Relaxed structures: Bi(0001) on Nb-ended Nb2AlC(0001) (211 MAX structure)

The metal film is strained to fit the substrate, and the learned potential PET-MAD placed it. DFT then relaxed the substrate's upper half and the film's two nearest planes, with the rest of the film rigid.

The substrate's slab alone (30 Al, 30 C and 60 Nb atoms), relaxed in r2SCAN+rVV10:
120
Lattice="6.1979 5.3676 0 -7.7474 13.4189 0 0 0 34.8912" pbc="T T F"
Al 0 1.789 5.5
Al -1.549 4.473 5.5
Al 1.55 4.473 5.5
Al 4.649 4.473 5.5
Al -3.099 7.157 5.5
Al 0 7.157 5.5
Al 3.099 7.157 5.5
Al -4.648 9.841 5.5
Al -1.549 9.841 5.5
Al 1.55 9.841 5.5
Al -6.198 12.524 5.5
Al -3.099 12.524 5.5
Al 0 12.524 5.5
Al -4.648 15.208 5.5
Al -1.549 15.208 5.5
Nb 0.003 3.58 7.708
Nb 3.102 3.58 7.708
Nb -1.547 6.263 7.708
Nb 1.552 6.263 7.708
Nb 4.651 6.263 7.708
Nb -3.096 8.947 7.708
Nb 0.003 8.947 7.708
Nb 3.102 8.947 7.708
Nb -4.646 11.631 7.708
Nb -1.547 11.631 7.708
Nb 1.552 11.631 7.708
Nb -6.195 14.315 7.708
Nb -3.096 14.315 7.708
Nb 0.003 14.315 7.708
Nb -1.547 16.998 7.708
C 0.001 0 8.96
C -1.548 2.684 8.96
C 1.551 2.684 8.96
C -3.098 5.368 8.96
C 0.001 5.368 8.96
C 3.1 5.368 8.96
C -4.647 8.052 8.96
C -1.548 8.052 8.96
C 1.551 8.052 8.96
C -6.197 10.736 8.96
C -3.098 10.736 8.96
C 0.001 10.736 8.96
C -4.647 13.419 8.96
C -1.548 13.419 8.96
C -3.098 16.103 8.96
Nb 0 1.789 10.206
Nb -1.549 4.473 10.206
Nb 1.55 4.473 10.206
Nb 4.649 4.473 10.206
Nb -3.099 7.157 10.206
Nb 0 7.157 10.206
Nb 3.099 7.157 10.206
Nb -4.648 9.841 10.206
Nb -1.55 9.841 10.206
Nb 1.55 9.841 10.206
Nb -6.198 12.524 10.206
Nb -3.099 12.524 10.206
Nb 0 12.524 10.206
Nb -4.648 15.208 10.206
Nb -1.549 15.208 10.206
Al 0 3.578 12.439
Al 3.099 3.578 12.439
Al -1.549 6.262 12.439
Al 1.55 6.262 12.439
Al 4.648 6.262 12.439
Al -3.099 8.946 12.439
Al 0 8.946 12.439
Al 3.099 8.946 12.439
Al -4.648 11.63 12.439
Al -1.549 11.63 12.439
Al 1.55 11.63 12.439
Al -6.198 14.313 12.439
Al -3.099 14.313 12.439
Al 0 14.313 12.439
Al -1.549 16.997 12.439
Nb 0 1.787 14.69
Nb -1.549 4.471 14.69
Nb 1.55 4.471 14.69
Nb 4.649 4.471 14.69
Nb -3.099 7.155 14.69
Nb 0 7.155 14.69
Nb 3.099 7.155 14.69
Nb -4.648 9.839 14.69
Nb -1.549 9.839 14.69
Nb 1.55 9.839 14.69
Nb -6.197 12.523 14.69
Nb -3.098 12.523 14.69
Nb 0 12.523 14.69
Nb -4.648 15.206 14.69
Nb -1.549 15.206 14.69
C -1.548 2.682 15.952
C 1.551 2.682 15.952
C -3.098 5.366 15.952
C 0.001 5.366 15.952
C 3.1 5.366 15.952
C -4.647 8.05 15.952
C -1.548 8.05 15.952
C 1.55 8.05 15.952
C -6.197 10.733 15.952
C -3.098 10.733 15.952
C 0.001 10.733 15.952
C -7.746 13.417 15.952
C -4.647 13.417 15.952
C -1.548 13.417 15.952
C -3.098 16.101 15.952
Nb 0.001 3.577 17.129
Nb 3.1 3.577 17.129
Nb -1.548 6.26 17.129
Nb 1.551 6.26 17.129
Nb 4.65 6.26 17.129
Nb -3.098 8.944 17.129
Nb 0.001 8.944 17.129
Nb 3.1 8.944 17.129
Nb -4.647 11.628 17.129
Nb -1.548 11.628 17.129
Nb 1.551 11.628 17.129
Nb -6.196 14.312 17.129
Nb -3.098 14.312 17.129
Nb 0.001 14.312 17.129
Nb -1.548 16.996 17.129

The strained film alone (42 Bi atoms), relaxed in r2SCAN+rVV10:
42
Lattice="6.1979 5.3676 0 -7.7474 13.4189 0 0 0 34.8912" pbc="T T F"
Bi 1.799 3.242 19.286
Bi -1.3 6.309 19.286
Bi 3.348 7.459 19.286
Bi -4.399 9.376 19.286
Bi 0.249 10.527 19.286
Bi -2.85 13.594 19.286
Bi -1.3 17.811 19.286
Bi -0.275 1.539 20.886
Bi 1.274 5.757 20.886
Bi -1.825 8.824 20.886
Bi 2.824 9.974 20.886
Bi -4.924 11.891 20.886
Bi -0.275 13.041 20.886
Bi -3.374 16.108 20.886
Bi -0.708 4.234 23.388
Bi 3.941 5.384 23.388
Bi -3.807 7.301 23.388
Bi 0.842 8.452 23.388
Bi -2.257 11.519 23.388
Bi -5.356 14.586 23.388
Bi -0.708 15.736 23.388
Bi 1.875 3.595 25.001
Bi -1.224 6.662 25.001
Bi 3.424 7.813 25.001
Bi -4.323 9.73 25.001
Bi 0.325 10.88 25.001
Bi -2.774 13.947 25.001
Bi -1.224 18.164 25.001
Bi -0.191 1.806 27.399
Bi 1.358 6.023 27.399
Bi -1.741 9.091 27.399
Bi 2.908 10.241 27.399
Bi -4.84 12.158 27.399
Bi -0.191 13.308 27.399
Bi -3.29 16.375 27.399
Bi -0.708 4.234 29.012
Bi 3.941 5.384 29.012
Bi -3.807 7.301 29.012
Bi 0.842 8.452 29.012
Bi -2.257 11.519 29.012
Bi -5.356 14.586 29.012
Bi -0.708 15.736 29.012
